Relaxed structures from a DFT study of a free-standing 1.14 nm thick (110) film of NiSi2 (Fm-3m); 6 atomic layers

They can include metastable forms, forms that only their symmetry keeps from distorting, and reference structures, such as a clean host or a free molecule. Many lattices were held, and may come from another functional.

A film (6 Ni and 12 Si atoms), relaxed in r2SCAN:
18
Lattice="3.8064 0 0 0 5.3831 0 0 0 24.5" pbc="T T F"
Si 0 1.258 7.483
Ni 1.903 2.692 7.517
Si 0 4.125 7.483
Si 1.903 1.346 9.328
Si 1.903 4.037 9.328
Ni 0 0 9.513
Ni 1.903 2.692 11.247
Si 0 1.354 11.333
Si 0 4.029 11.333
Si 1.903 1.338 13.167
Si 1.903 4.045 13.167
Ni 0 0 13.253
Ni 1.903 2.692 14.987
Si 0 1.345 15.172
Si 0 4.038 15.172
Ni 0 0 16.983
Si 1.903 1.433 17.017
Si 1.903 3.95 17.017
